Relaxed surfaces of BaSiAgLiTe4 (I-4)

Miller indices refer to the conventional cell with roughly a = 7.4 Å, c = 8.8 Å. A slab's termination, or an adsorbate's site, needn't be the most stable one. Unless it was free, the lattice is the bulk crystal's, which may come from another functional.

A (100) slab (3 Ag, 3 Ba, 3 Li, 3 Si and 12 Te atoms), relaxed in r2SCAN+rVV10:
24
Lattice="7.5419 0 0 0 8.8157 0 0 0 26.2947" pbc="T T F"
Te 6.299 6.043 7.713
Te 1.513 2.921 7.779
Si 0.065 4.478 9.122
Ba 0.058 0.02 9.422
Li 4.222 5.662 9.485
Ag 3.449 2.739 9.69
Te 6.014 3.089 10.61
Te 1.556 5.786 10.721
Te 5.238 7.355 11.647
Te 2.2 1.394 11.834
Li 0 2.49 13.147
Ba 3.771 4.393 13.147
Ag 0 6.688 13.147
Si 3.771 8.752 13.147
Te 5.342 1.394 14.461
Te 2.304 7.355 14.648
Te 5.985 5.786 15.574
Te 1.528 3.089 15.684
Ag 4.093 2.739 16.605
Li 3.32 5.662 16.809
Ba 7.484 0.02 16.873
Si 7.476 4.478 17.172
Te 6.029 2.921 18.515
Te 1.243 6.043 18.582

A (001) slab (3 Ag, 3 Ba, 3 Li, 3 Si and 12 Te atoms), relaxed in r2SCAN+rVV10 with the first 10 atoms held:
24
Lattice="7.5419 0 0 0 7.5419 0 0 0 29.0235" pbc="T T F"
Ag 3.771 0 12.308
Li 0 3.771 12.308
Te 5.247 2.317 13.095
Te 2.295 5.225 13.095
Ba 0 0 14.512
Si 3.771 3.771 14.512
Te 2.317 2.295 15.929
Te 5.225 5.247 15.929
Li 3.771 0 16.716
Ag 0 3.771 16.716
Te 6.109 1.547 8.609
Te 1.433 5.995 8.609
Ag 0 3.771 8.915
Si 0 0 9.989
Ba 3.771 3.771 10.204
Te 1.457 1.446 11.475
Te 6.085 6.096 11.475
Te 6.11 1.468 17.594
Te 1.432 6.074 17.594
Ba 3.771 3.771 18.838
Si 0 0 19.128
Li 0 3.771 19.683
Te 1.449 1.563 20.427
Te 6.093 5.979 20.427

A (121) slab (4 Ag, 4 Ba, 4 Li, 4 Si and 16 Te atoms), relaxed in r2SCAN+rVV10 with the first 13 atoms held:
32
Lattice="6.9188 0 0 -1.5057 11.5035 0 0 0 27.7045" pbc="T T F"
Ba 5.413 6.559 11.838
Te 1.69 11.488 12.079
Te 1.911 7.425 12.309
Ag 4.762 2.312 12.625
Te 0.412 3.565 12.609
Si 2.605 9.569 13.413
Te 5.105 9.779 13.504
Li 1.954 5.323 14.2
Ba 1.302 1.076 14.988
Te 4.498 6.006 15.229
Te 4.719 1.942 15.459
Ag -0.855 8.333 15.775
Te 1.715 9.585 15.76
Li 4.654 6.024 8.432
Te 0.452 5.476 8.848
Ba 4.319 0.384 8.954
Te 4.576 8.808 8.99
Te 0.762 1.309 9.066
Ag 2.353 7.359 9.544
Si 1.288 3.511 10.212
Te 3.818 3.754 10.205
Li -0.902 10.543 10.892
Te 0.951 4.37 16.548
Si 5.369 4.092 16.625
Li 3.259 11.465 17.526
Ba 2.701 7.009 18.099
Ag 2.387 2.687 18.289
Te 0.583 0.65 18.549
Te -0.761 7.932 18.679
Te 4.622 4.059 19.003
Si 0.276 10.097 19.066
Te 2.519 10.12 19.915

A (110) slab (6 Ag, 6 Ba, 6 Li, 6 Si and 24 Te atoms), relaxed in r2SCAN+rVV10:
48
Lattice="8.8157 0 0 0 10.6659 0 0 0 31.7988" pbc="T T F"
Te 2.773 5.502 8.475
Te 7.292 10.387 8.454
Li 3.378 2.989 8.82
Ag 7.477 2.323 9.207
Te 1.294 2.027 10.395
Te 5.849 7.33 10.418
Si 4.175 5.487 10.519
Si 8.74 10.515 10.494
Te 1.488 8.592 10.564
Te 5.464 3.27 10.702
Ba 8.809 5.422 10.666
Ba 4.465 10.467 10.699
Te 7.405 0.042 12.638
Te 2.885 5.409 12.684
Ag 2.093 2.678 13.074
Ag 6.486 8.007 13.078
Li 6.504 2.672 13.316
Li 2.016 8.069 13.264
Te 2.91 0.035 13.829
Te 7.306 5.346 13.838
Te 1.344 3.259 15.838
Te 5.759 8.597 15.822
Si 4.337 0 15.899
Ba 8.746 0 15.899
Ba 4.328 5.333 15.899
Si 8.744 5.333 15.899
Te 5.759 2.069 15.976
Te 1.344 7.407 15.961
Te 7.306 5.32 17.961
Te 2.91 10.631 17.969
Li 2.016 2.597 18.534
Li 6.504 7.993 18.483
Ag 6.486 2.659 18.721
Ag 2.093 7.988 18.725
Te 2.885 5.257 19.114
Te 7.405 10.624 19.161
Ba 4.465 0.199 21.1
Ba 8.809 5.243 21.133
Te 5.464 7.396 21.096
Te 1.488 2.074 21.235
Si 8.74 0.151 21.305
Si 4.175 5.179 21.28
Te 5.849 3.336 21.381
Te 1.294 8.639 21.403
Ag 7.477 8.343 22.591
Li 3.378 7.677 22.979
Te 7.292 0.279 23.345
Te 2.773 5.164 23.324
